Relaxed structures from a DFT study of these cases:
- a C dangling bond (backed by three Si, a C adatom over a second-layer C) with added H near the interface of SiO2 on the polar faces of 4H-SiC
- a C dangling bond (backed by three Si, a C adatom over a second-layer C) near the interface of SiO2 on the polar faces of 4H-SiC

They can include metastable forms and reference structures, such as a clean host or a free molecule. Learned potentials proposed many of the starting structures, and made any amorphous part.

A periodic cell (C91H8O63Si120, charge +1, net moment 1 μB), relaxed in r2SCAN:
282
Lattice="11.0972 0 0 -0.4268 11.089 0 -0.8096 0.6209 25.9901" pbc="T T T"
C 4.057 4.637 0.5
C 4.928 1.637 0.642
C 3.167 7.627 0.622
C 7.956 1.043 0.731
C 0.968 5.303 0.722
C 6.154 6.865 0.695
C 8.273 9.03 0.697
C 10.847 0.114 0.758
C 1.882 2.384 0.754
C 10.009 3.053 0.78
C 7.029 3.892 0.774
C 9.18 6.069 0.809
C 0.179 8.291 0.798
C 5.3 9.818 0.778
C 2.314 10.562 0.752
Si 3.622 2.901 1.224
Si 2.75 5.855 1.161
Si 6.591 2.177 1.34
Si 5.734 5.133 1.285
Si 7.85 7.324 1.343
Si 4.873 8.087 1.324
Si 1.892 8.821 1.333
Si 7.03 10.323 1.261
Si 1.455 0.663 1.37
Si 0.601 3.581 1.375
Si 8.734 4.319 1.382
Si -0.229 6.587 1.427
Si 9.979 9.502 1.369
Si 4.029 11.045 1.353
Si 9.629 1.367 1.487
C 2.746 5.845 3.123
C 6.59 2.154 3.232
C 3.615 2.901 3.159
C 5.724 5.114 3.191
C 7.872 7.321 3.231
C 4.874 8.074 3.213
C 1.901 8.807 3.227
C 7.03 10.314 3.188
C 4.03 11.038 3.236
C 1.464 0.671 3.255
C 9.597 1.391 3.327
C 0.614 3.611 3.259
C 8.731 4.359 3.261
C -0.226 6.574 3.285
C 9.996 9.524 3.256
Si 3.18 1.181 3.847
Si 5.305 3.389 3.834
Si 2.335 4.128 3.813
Si 7.433 5.597 3.846
Si 4.444 6.343 3.815
Si 1.492 7.074 3.843
Si 6.587 8.573 3.828
Si 6.166 0.431 3.852
Si 0.206 1.898 3.913
Si 8.294 2.635 3.882
Si 10.441 4.846 3.884
Si 9.578 7.807 3.88
Si 3.602 9.309 3.855
Si 0.615 10.029 3.871
Si 8.722 10.754 3.891
C 5.307 3.383 5.742
C 2.336 4.127 5.736
C 7.437 5.599 5.746
C 4.449 6.345 5.726
C 1.488 7.076 5.746
C 6.586 8.568 5.734
C 6.165 0.421 5.753
C 3.179 1.175 5.756
C 0.196 1.9 5.795
C 8.292 2.635 5.772
C 10.437 4.852 5.772
C 9.58 7.811 5.769
C 3.603 9.306 5.755
C 0.618 10.033 5.771
C 8.72 10.76 5.78
Si 1.478 0.67 6.397
Si 9.575 1.401 6.383
Si 6.58 2.141 6.372
Si 3.607 2.894 6.379
Si 0.632 3.63 6.378
Si 8.722 4.365 6.365
Si 5.724 5.113 6.353
Si 2.757 5.847 6.375
Si -0.221 6.583 6.366
Si 7.861 7.332 6.356
Si 4.879 8.07 6.363
Si 1.904 8.801 6.382
Si 10.008 9.536 6.393
Si 7.01 10.282 6.389
Si 4.032 11.028 6.383
C 5.721 5.115 8.248
C 7.859 7.338 8.242
C 1.475 0.673 8.293
C 9.573 1.4 8.272
C 6.576 2.132 8.267
C 3.607 2.888 8.285
C 0.635 3.631 8.273
C 8.724 4.365 8.258
C 2.754 5.846 8.279
C -0.218 6.587 8.253
C 4.881 8.069 8.263
C 1.903 8.801 8.278
C 10.008 9.541 8.283
C 7.01 10.285 8.286
C 4.03 11.024 8.286
Si 6.984 3.863 8.832
Si 9.158 6.123 8.822
Si 7.868 0.919 8.916
Si 4.875 1.653 8.937
Si 1.907 2.401 8.925
Si 10.027 3.118 8.852
Si 4.024 4.611 8.912
Si 1.051 5.352 8.911
Si 6.157 6.839 8.882
Si 3.184 7.57 8.914
Si 0.196 8.308 8.9
Si 8.294 9.055 8.899
Si 5.304 9.788 8.918
Si 2.328 10.525 8.914
Si -0.664 11.269 8.909
C 6.98 3.853 10.706
C 9.157 6.125 10.693
C 7.875 0.923 10.832
C 1.905 2.409 10.835
C 10.037 3.108 10.758
C 4.029 4.609 10.824
C 1.05 5.345 10.826
C 6.16 6.835 10.784
C 3.189 7.57 10.824
C 0.192 8.299 10.794
C 8.295 9.053 10.798
C 5.307 9.786 10.827
C 2.325 10.525 10.807
C -0.668 11.277 10.805
C 4.876 1.652 10.871
Si 8.707 4.38 11.073
Si 1.473 0.673 11.418
Si 5.751 5.102 11.378
Si -0.249 6.569 11.401
Si 7.871 7.318 11.378
Si 1.896 8.802 11.426
Si 10.013 9.543 11.404
Si 7.015 10.279 11.445
Si 9.583 1.411 11.464
Si 6.598 2.154 11.454
Si 3.599 2.901 11.507
Si 0.618 3.625 11.467
Si 2.763 5.848 11.46
Si 4.895 8.066 11.466
Si 4.018 10.997 11.484
C 8.77 4.3 12.858
C 1.481 0.672 13.275
C 5.811 5.075 13.262
C -0.279 6.53 13.306
C 7.903 7.271 13.279
C 1.879 8.793 13.302
C 10.02 9.549 13.275
C 7.022 10.274 13.334
C 9.595 1.431 13.442
C 6.62 2.165 13.387
C 0.584 3.613 13.418
C 2.786 5.856 13.368
C 4.919 8.053 13.409
C 4.02 10.975 13.406
C 3.591 2.917 13.474
Si 7.593 5.473 13.746
Si 10.259 4.791 13.844
Si 8.353 2.809 13.877
Si 4.55 6.303 13.932
Si 1.43 7.074 13.912
Si 9.601 7.81 13.862
Si 0.622 10.04 13.902
Si 8.732 10.757 13.945
Si 6.165 0.413 13.977
Si 3.168 1.14 13.977
Si 0.238 1.861 14.012
Si 5.353 3.404 13.975
Si 6.654 8.529 13.974
Si 3.555 9.213 14.047
Si 2.263 4.191 14.062
C 8.732 4.384 15.045
H 1.256 7.142 15.358
O 9.53 7.93 15.49
O 0.672 10.21 15.546
O 6.058 0.425 15.589
O 2.963 1.021 15.606
O 5.541 3.631 15.598
O 4.804 6.157 15.554
O 6.99 8.552 15.601
O 8.735 10.508 15.574
O 0.439 1.658 15.668
O 1.987 4.48 15.67
O 3.327 8.933 15.659
H 8.619 4.503 16.13
Si 1.539 0.539 16.244
Si 8.485 8.999 16.151
Si 5.192 4.912 16.534
H 10.423 1.757 17.131
Si 2.399 5.125 17.115
O 2.449 6.742 17.098
Si 3.083 8.24 17.128
Si 6.23 0.737 17.155
O 7.462 1.772 17.298
O 3.882 4.555 17.404
O 4.895 1.447 17.749
O 6.284 5.284 17.655
O 8.757 8.956 17.713
O 4.55 8.17 17.787
O 1.232 11.502 17.84
O 6.092 10.392 17.866
O 10.017 1.512 17.973
O 2.093 9.102 18.073
O 1.503 4.569 18.337
Si 8.607 2.154 18.38
O 8.732 3.782 18.462
Si 5.585 9.057 18.645
O 8.961 6.478 18.681
Si 8.397 7.978 18.949
O 6.784 8.053 19.05
Si 1.481 10.319 18.956
Si 4.568 2.207 19.151
O 3.008 2.6 19.282
Si 5.901 5.031 19.259
O 5.508 3.475 19.401
Si 8.723 5.068 19.459
O 0.062 10.012 19.649
Si 1.892 3.694 19.666
H 4.849 5.924 19.733
O 8.142 1.48 19.776
O 4.853 9.547 19.983
O 7.254 5.216 20.126
O 0.545 2.974 20.206
O 2.508 10.663 20.179
O 4.978 1.153 20.296
O 9.055 8.574 20.282
O 9.825 4.849 20.609
Si 4.062 10.757 20.681
Si 10.088 9.693 20.819
O 2.437 4.656 20.88
Si 8.66 1.173 21.274
Si -0.506 3.591 21.292
O 9.237 10.986 21.289
O 9.525 2.473 21.727
O 1.049 6.707 21.75
O -0.232 9.038 22.08
O 7.346 0.935 22.21
Si 1.649 5.257 22.174
O 4.523 10.66 22.23
O 0.409 4.224 22.493
Si 0.192 7.645 22.756
Si 5.621 11.525 23.07
O 9.963 6.801 23.198
O 2.529 5.521 23.507
O 5.215 1.573 23.828
O 1.138 7.92 24.048
O 8.827 4.467 24.097
O 4.106 3.705 24.221
O 9.761 2.038 24.315
O 5.081 5.993 24.31
O 3.934 8.185 24.266
O 6.676 8.25 24.275
O 2.386 10.12 24.33
O 8.708 10.378 24.329
O 6.16 10.66 24.312
O -0.004 11.242 24.328
O 2.616 1.59 24.364
Si 9.587 5.883 24.466
Si 3.677 5.182 24.602
Si 4.07 2.209 24.745
Si 5.32 7.517 24.814
Si 2.439 8.565 24.76
Si 7.315 9.674 24.832
Si 1.496 11.323 24.897
Si 9.629 11.63 24.881
Si 8.793 3.127 25.04
O 7.44 2.146 25.324
O -0.097 5.666 25.283
O 8.548 6.771 25.352
H 0.99 3.017 25.649
H 6.251 4.501 25.669
H -0.651 8.865 25.693
H 4.458 10.45 25.675

A periodic cell (C91H8O63Si120, charge +1, net moment 1 μB), relaxed in HSE06:
282
Lattice="11.0972 0 0 -0.4268 11.089 0 -0.8096 0.6209 25.9901" pbc="T T T"
C 4.055 4.638 0.514
C 3.163 7.628 0.638
C 7.96 1.051 0.745
C 4.932 1.637 0.659
C 0.965 5.304 0.734
C 6.151 6.867 0.714
C 8.269 9.036 0.714
C 10.847 0.118 0.782
C 1.883 2.385 0.775
C 10.01 3.055 0.806
C 7.028 3.894 0.792
C 9.18 6.072 0.816
C 0.178 8.294 0.818
C 5.302 9.821 0.793
C 2.314 10.565 0.773
Si 3.624 2.902 1.24
Si 2.747 5.855 1.177
Si 5.731 5.133 1.3
Si 4.871 8.089 1.339
Si 7.03 10.331 1.28
Si 1.455 0.665 1.391
Si 6.593 2.18 1.361
Si 0.602 3.583 1.396
Si 8.733 4.323 1.401
Si -0.23 6.588 1.445
Si 7.849 7.325 1.356
Si 1.891 8.823 1.351
Si 9.977 9.504 1.387
Si 4.031 11.047 1.369
Si 9.629 1.369 1.51
C 2.746 5.846 3.134
C 6.59 2.155 3.249
C 3.616 2.902 3.171
C 5.723 5.115 3.204
C 7.871 7.323 3.242
C 4.873 8.076 3.225
C 1.901 8.809 3.241
C 7.03 10.317 3.202
C 4.031 11.04 3.25
C 1.464 0.672 3.272
C 9.598 1.392 3.346
C 0.615 3.612 3.276
C 8.731 4.361 3.275
C -0.226 6.575 3.3
C 9.995 9.525 3.27
Si 5.305 3.391 3.845
Si 2.337 4.129 3.825
Si 4.443 6.345 3.824
Si 6.587 8.576 3.836
Si 6.166 0.433 3.864
Si 3.181 1.182 3.858
Si 0.207 1.899 3.926
Si 8.294 2.637 3.895
Si 10.441 4.847 3.897
Si 7.432 5.598 3.856
Si 1.493 7.075 3.853
Si 9.577 7.808 3.89
Si 3.602 9.311 3.866
Si 0.615 10.029 3.882
Si 8.722 10.755 3.904
C 5.307 3.384 5.749
C 2.337 4.128 5.742
C 4.449 6.346 5.732
C 6.586 8.569 5.739
C 6.165 0.421 5.759
C 3.18 1.176 5.763
C 0.197 1.901 5.804
C 8.292 2.636 5.781
C 10.438 4.853 5.78
C 7.437 5.599 5.753
C 1.489 7.077 5.752
C 9.58 7.811 5.776
C 3.603 9.308 5.762
C 0.618 10.033 5.779
C 8.72 10.761 5.789
Si 1.479 0.671 6.401
Si 9.575 1.402 6.388
Si 6.579 2.141 6.375
Si 3.607 2.894 6.383
Si 0.633 3.631 6.383
Si 8.722 4.366 6.371
Si 5.723 5.114 6.356
Si 2.758 5.847 6.378
Si -0.22 6.583 6.368
Si 7.86 7.333 6.357
Si 4.88 8.071 6.364
Si 1.904 8.802 6.385
Si 10.008 9.536 6.396
Si 7.01 10.282 6.392
Si 4.032 11.029 6.386
C 5.72 5.115 8.246
C 7.858 7.339 8.24
C 1.477 0.673 8.294
C 9.574 1.401 8.272
C 6.576 2.131 8.266
C 3.608 2.888 8.285
C 0.635 3.631 8.273
C 8.724 4.365 8.263
C 2.754 5.846 8.279
C -0.216 6.587 8.252
C 4.881 8.069 8.262
C 1.904 8.801 8.278
C 10.009 9.541 8.283
C 7.01 10.285 8.286
C 4.031 11.024 8.286
Si 6.982 3.862 8.828
Si 9.159 6.125 8.816
Si 7.869 0.92 8.913
Si 4.875 1.653 8.935
Si 1.907 2.401 8.922
Si 10.029 3.117 8.852
Si 4.024 4.61 8.908
Si 1.051 5.352 8.907
Si 6.157 6.839 8.876
Si 3.185 7.57 8.909
Si 0.197 8.308 8.895
Si 8.294 9.056 8.893
Si 5.304 9.788 8.915
Si 2.33 10.525 8.911
Si -0.664 11.27 8.905
C 6.977 3.853 10.698
C 9.157 6.128 10.683
C 7.876 0.924 10.825
C 1.906 2.408 10.828
C 10.035 3.11 10.755
C 4.028 4.608 10.816
C 1.05 5.343 10.819
C 6.16 6.835 10.775
C 3.19 7.568 10.816
C 0.193 8.297 10.787
C 8.295 9.055 10.789
C 5.307 9.786 10.821
C 2.326 10.524 10.801
C -0.668 11.277 10.798
C 4.876 1.651 10.866
Si 8.703 4.384 11.049
Si 1.474 0.673 11.406
Si 6.598 2.154 11.444
Si 5.749 5.102 11.361
Si 2.763 5.847 11.448
Si -0.248 6.567 11.389
Si 7.872 7.32 11.36
Si 1.898 8.8 11.414
Si 10.015 9.543 11.39
Si 7.015 10.28 11.433
Si 9.584 1.41 11.455
Si 3.6 2.9 11.499
Si 0.618 3.623 11.457
Si 4.894 8.066 11.455
Si 4.019 10.996 11.477
C 8.777 4.292 12.844
C 5.812 5.075 13.242
C 1.482 0.669 13.261
C -0.276 6.524 13.29
C 7.904 7.269 13.257
C 1.881 8.791 13.288
C 10.022 9.544 13.258
C 7.023 10.272 13.321
C 9.597 1.424 13.427
C 6.623 2.164 13.374
C 0.588 3.608 13.404
C 2.789 5.853 13.352
C 4.92 8.052 13.395
C 4.021 10.973 13.399
C 3.593 2.916 13.463
Si 7.588 5.477 13.698
Si 10.27 4.785 13.821
Si 9.604 7.806 13.84
Si 8.358 2.796 13.853
Si 4.551 6.302 13.913
Si 1.433 7.07 13.894
Si 0.624 10.038 13.883
Si 8.734 10.749 13.928
Si 6.167 0.412 13.967
Si 3.166 1.138 13.964
Si 0.239 1.856 13.997
Si 5.356 3.405 13.957
Si 2.264 4.191 14.047
Si 6.657 8.527 13.953
Si 3.555 9.21 14.035
C 8.751 4.365 14.997
H 1.259 7.135 15.34
O 4.81 6.155 15.531
O 9.53 7.918 15.465
O 0.67 10.208 15.523
O 6.07 0.437 15.577
O 2.955 1.018 15.589
O 0.435 1.65 15.65
O 5.552 3.64 15.575
O 6.995 8.542 15.574
O 3.327 8.928 15.645
O 8.738 10.491 15.553
O 1.982 4.486 15.651
H 8.594 4.529 16.07
Si 8.487 8.984 16.125
Si 1.534 0.532 16.224
Si 5.192 4.914 16.513
Si 6.228 0.74 17.146
H 10.418 1.774 17.113
Si 2.4 5.13 17.093
O 2.451 6.743 17.074
Si 3.078 8.242 17.115
O 7.464 1.762 17.307
O 3.88 4.556 17.374
O 6.274 5.281 17.641
O 4.896 1.457 17.734
O 8.753 8.931 17.686
O 4.536 8.185 17.789
O 1.226 11.484 17.819
O 6.074 10.394 17.853
O 10.021 1.535 17.957
O 2.077 9.091 18.056
O 1.513 4.584 18.323
Si 8.61 2.157 18.379
O 8.718 3.784 18.459
Si 5.579 9.063 18.642
O 8.951 6.472 18.689
Si 8.391 7.975 18.935
Si 1.478 10.31 18.942
O 6.781 8.062 19.036
Si 4.558 2.212 19.134
Si 5.887 5.031 19.242
O 3.001 2.61 19.263
O 5.492 3.479 19.389
Si 8.706 5.062 19.462
Si 1.893 3.707 19.652
H 4.836 5.927 19.712
O 0.069 10.011 19.654
O 8.166 1.483 19.778
O 4.866 9.555 19.986
O 7.234 5.215 20.115
O 0.544 2.993 20.185
O 2.516 10.652 20.155
O 4.963 1.158 20.276
O 9.053 8.58 20.258
O 9.797 4.829 20.617
Si 4.062 10.763 20.67
Si 10.089 9.683 20.814
O 2.439 4.661 20.87
Si 8.672 1.165 21.276
Si -0.502 3.585 21.285
O 9.234 10.969 21.29
O 9.554 2.449 21.732
O 1.055 6.698 21.762
O -0.242 9.013 22.073
O 7.35 0.94 22.203
Si 1.658 5.247 22.172
O 4.523 10.682 22.218
O 0.419 4.215 22.478
Si 0.196 7.634 22.765
Si 5.626 11.533 23.066
O 9.975 6.789 23.223
O 2.536 5.496 23.508
O 5.222 1.572 23.839
O 1.147 7.921 24.049
O 8.828 4.466 24.131
O 4.122 3.704 24.245
O 9.751 2.037 24.341
O 5.074 6 24.328
O 3.932 8.192 24.288
O 6.673 8.253 24.306
O 6.167 10.66 24.3
O 2.626 1.589 24.386
O 2.376 10.122 24.352
O 8.71 10.381 24.361
O -0.004 11.258 24.354
Si 9.59 5.88 24.493
Si 3.679 5.178 24.614
Si 4.081 2.207 24.761
Si 5.314 7.521 24.836
Si 2.436 8.568 24.777
Si 7.312 9.68 24.848
Si 1.496 11.329 24.919
Si 9.629 11.635 24.908
Si 8.792 3.127 25.071
O -0.101 5.669 25.315
O 7.441 2.15 25.362
O 8.555 6.769 25.376
H 0.99 3.014 25.671
H 6.249 4.503 25.688
H -0.652 8.869 25.714
H 4.463 10.453 25.691

A periodic cell (C91H8O63Si120, charge +2), relaxed in HSE06:
282
Lattice="11.0972 0 0 -0.4268 11.089 0 -0.8096 0.6209 25.9901" pbc="T T T"
C 4.058 4.635 0.519
C 3.167 7.624 0.644
C 4.934 1.635 0.666
C 0.968 5.301 0.74
C 6.154 6.863 0.72
C 8.271 9.032 0.719
C 10.85 0.115 0.787
C 7.963 1.047 0.752
C 1.886 2.382 0.781
C 10.012 3.052 0.813
C 7.032 3.891 0.799
C 9.184 6.068 0.824
C 0.181 8.29 0.825
C 5.306 9.817 0.8
C 2.317 10.561 0.779
Si 3.628 2.899 1.243
Si 2.751 5.852 1.181
Si 5.734 5.13 1.303
Si 4.875 8.085 1.343
Si 7.034 10.327 1.284
Si 1.458 0.662 1.393
Si 6.596 2.176 1.364
Si 0.605 3.58 1.399
Si 8.737 4.32 1.406
Si 7.852 7.322 1.359
Si 1.895 8.819 1.354
Si 9.979 9.501 1.389
Si 4.034 11.044 1.372
Si 9.633 1.365 1.514
Si -0.227 6.584 1.45
C 2.75 5.842 3.143
C 3.62 2.899 3.179
C 5.728 5.111 3.212
C 7.875 7.317 3.25
C 4.878 8.071 3.234
C 1.905 8.803 3.247
C 7.034 10.312 3.211
C 1.468 0.668 3.277
C 6.595 2.152 3.256
C 0.618 3.609 3.283
C 8.735 4.357 3.285
C -0.223 6.57 3.309
C 9.998 9.521 3.277
C 4.036 11.036 3.256
C 9.601 1.389 3.354
Si 5.31 3.387 3.848
Si 2.339 4.124 3.827
Si 4.449 6.339 3.828
Si 6.593 8.57 3.84
Si 6.171 0.43 3.867
Si 3.185 1.178 3.857
Si 0.21 1.895 3.928
Si 8.298 2.633 3.9
Si 10.444 4.843 3.902
Si 7.437 5.594 3.862
Si 1.495 7.07 3.857
Si 9.581 7.802 3.893
Si 3.607 9.306 3.866
Si 0.619 10.025 3.881
Si 8.726 10.752 3.907
C 2.339 4.122 5.75
C 4.456 6.338 5.744
C 6.171 0.421 5.769
C 3.185 1.171 5.764
C 0.201 1.896 5.811
C 8.297 2.633 5.792
C 5.314 3.38 5.758
C 10.441 4.847 5.792
C 7.443 5.593 5.767
C 1.489 7.07 5.762
C 9.585 7.805 5.784
C 6.594 8.562 5.751
C 3.608 9.303 5.767
C 0.623 10.027 5.78
C 8.726 10.758 5.797
Si 1.484 0.665 6.393
Si 9.582 1.4 6.393
Si 6.586 2.143 6.384
Si 3.612 2.889 6.377
Si 0.635 3.624 6.389
Si 8.728 4.36 6.381
Si 5.732 5.105 6.366
Si 2.761 5.842 6.375
Si -0.221 6.576 6.377
Si 7.87 7.323 6.367
Si 4.885 8.066 6.362
Si 1.908 8.796 6.381
Si 10.014 9.531 6.39
Si 7.015 10.278 6.389
Si 4.037 11.026 6.382
C 1.484 0.666 8.29
C 9.581 1.401 8.286
C 6.585 2.138 8.289
C 3.614 2.881 8.283
C 0.635 3.623 8.289
C 8.732 4.356 8.28
C 5.734 5.102 8.274
C 2.757 5.841 8.281
C -0.223 6.576 8.274
C 7.872 7.325 8.266
C 4.885 8.066 8.265
C 1.907 8.795 8.281
C 10.016 9.535 8.282
C 7.014 10.282 8.288
C 4.037 11.023 8.288
Si 7.875 0.916 8.908
Si 4.882 1.651 8.93
Si 1.915 2.392 8.908
Si 10.025 3.119 8.883
Si 7.016 3.861 8.869
Si 4.023 4.602 8.893
Si 1.055 5.346 8.903
Si 9.16 6.092 8.858
Si 6.158 6.838 8.868
Si 3.187 7.566 8.902
Si 0.2 8.299 8.891
Si 8.301 9.055 8.879
Si 5.308 9.786 8.907
Si 2.335 10.52 8.903
Si -0.655 11.263 8.891
C 7.881 0.921 10.823
C 1.921 2.394 10.815
C 10.034 3.109 10.801
C 7.02 3.859 10.775
C 4.013 4.6 10.807
C 1.052 5.339 10.82
C 9.153 6.085 10.761
C 6.156 6.84 10.772
C 3.19 7.567 10.815
C 0.195 8.289 10.791
C 8.302 9.067 10.781
C 5.307 9.788 10.819
C 2.332 10.519 10.797
C -0.653 11.263 10.785
C 4.882 1.651 10.873
Si 8.747 4.341 11.278
Si 5.722 5.101 11.31
Si 7.872 7.345 11.311
Si 1.484 0.664 11.393
Si 9.6 1.384 11.423
Si 6.601 2.143 11.441
Si 0.645 3.607 11.423
Si 2.757 5.852 11.44
Si -0.238 6.565 11.391
Si 4.886 8.074 11.448
Si 1.9 8.8 11.409
Si 10.024 9.539 11.379
Si 7.01 10.285 11.424
Si 3.603 2.893 11.494
Si 4.019 10.995 11.473
C 1.485 0.669 13.25
C 8.657 4.411 13.196
C 5.708 5.106 13.21
C 7.871 7.365 13.239
C 0.627 3.586 13.344
C -0.271 6.538 13.311
C 1.875 8.802 13.284
C 10.022 9.535 13.251
C 7.009 10.297 13.315
C 9.619 1.387 13.372
C 6.61 2.157 13.387
Si 7.382 5.668 13.43
C 2.762 5.868 13.35
C 4.898 8.075 13.391
C 4.011 10.979 13.399
C 3.601 2.922 13.474
Si 10.437 4.799 13.823
Si 9.597 7.817 13.846
Si 8.349 2.628 13.856
Si 4.49 6.344 13.918
Si 1.438 7.099 13.91
Si 0.621 10.045 13.882
Si 8.732 10.728 13.913
Si 6.143 0.408 13.978
Si 3.161 1.14 13.969
Si 0.249 1.847 13.982
Si 5.355 3.416 13.964
Si 2.275 4.197 14.042
Si 6.613 8.586 13.959
Si 3.538 9.228 14.042
C 9.049 4.068 14.822
H 1.259 7.163 15.354
O 4.797 6.175 15.518
O 9.485 7.902 15.464
O 0.655 10.215 15.518
O 8.736 10.489 15.537
O 6.06 0.436 15.582
O 2.944 1.019 15.589
O 0.432 1.659 15.629
O 5.636 3.701 15.555
O 1.924 4.507 15.629
H 8.466 4.628 15.559
O 6.969 8.565 15.57
O 3.315 8.93 15.645
Si 8.463 8.993 16.134
Si 1.521 0.537 16.229
Si 5.186 4.941 16.512
H 10.424 1.838 17.124
Si 2.38 5.128 17.083
O 2.456 6.741 17.066
Si 3.07 8.247 17.125
Si 6.225 0.74 17.158
O 7.465 1.76 17.295
O 3.858 4.52 17.304
O 6.245 5.327 17.645
O 4.891 1.462 17.727
O 8.738 8.938 17.687
O 4.531 8.193 17.789
O 1.212 11.487 17.818
O 10.017 1.552 17.947
O 6.074 10.392 17.853
O 2.062 9.095 18.053
O 1.507 4.584 18.316
Si 8.604 2.168 18.378
O 8.699 3.796 18.438
O 8.944 6.479 18.678
Si 5.573 9.068 18.652
Si 8.384 7.978 18.944
Si 1.467 10.315 18.95
O 6.773 8.063 19.039
Si 4.552 2.219 19.13
O 2.997 2.62 19.252
Si 5.88 5.046 19.253
O 5.488 3.491 19.358
Si 8.704 5.066 19.453
Si 1.887 3.711 19.655
H 4.819 5.929 19.727
O 0.059 10.014 19.657
O 8.162 1.491 19.774
O 4.856 9.565 19.988
O 7.233 5.224 20.111
O 0.54 2.994 20.181
O 2.511 10.664 20.15
O 4.961 1.168 20.269
O 9.05 8.582 20.26
O 9.798 4.828 20.6
Si 4.056 10.775 20.675
Si 10.083 9.686 20.824
O 2.435 4.669 20.864
Si 8.665 1.171 21.277
Si -0.505 3.589 21.284
O 9.225 10.974 21.287
O 9.549 2.455 21.73
O 1.054 6.705 21.764
O -0.247 9.015 22.078
O 7.343 0.945 22.199
Si 1.657 5.254 22.173
O 4.517 10.695 22.22
O 0.416 4.221 22.473
Si 0.196 7.636 22.772
Si 5.626 11.536 23.072
O 9.977 6.788 23.228
O 2.537 5.497 23.507
O 5.227 1.573 23.85
O 8.832 4.464 24.137
O 1.147 7.923 24.055
O 4.118 3.702 24.248
O 9.754 2.034 24.344
O 5.076 5.995 24.334
O 3.935 8.187 24.294
O 6.677 8.248 24.312
O 6.169 10.655 24.298
O 2.627 1.586 24.392
O 2.382 10.12 24.359
O 8.713 10.379 24.365
O -0.001 11.253 24.36
Si 9.593 5.878 24.499
Si 3.679 5.177 24.616
Si 4.081 2.206 24.766
Si 5.317 7.517 24.84
Si 2.439 8.566 24.78
Si 7.314 9.677 24.851
Si 1.499 11.326 24.923
Si 9.631 11.632 24.911
Si 8.795 3.123 25.075
O -0.097 5.667 25.322
O 7.447 2.143 25.369
O 8.558 6.766 25.385
H 0.994 3.012 25.676
H 6.253 4.5 25.695
H -0.649 8.864 25.721
H 4.468 10.448 25.697
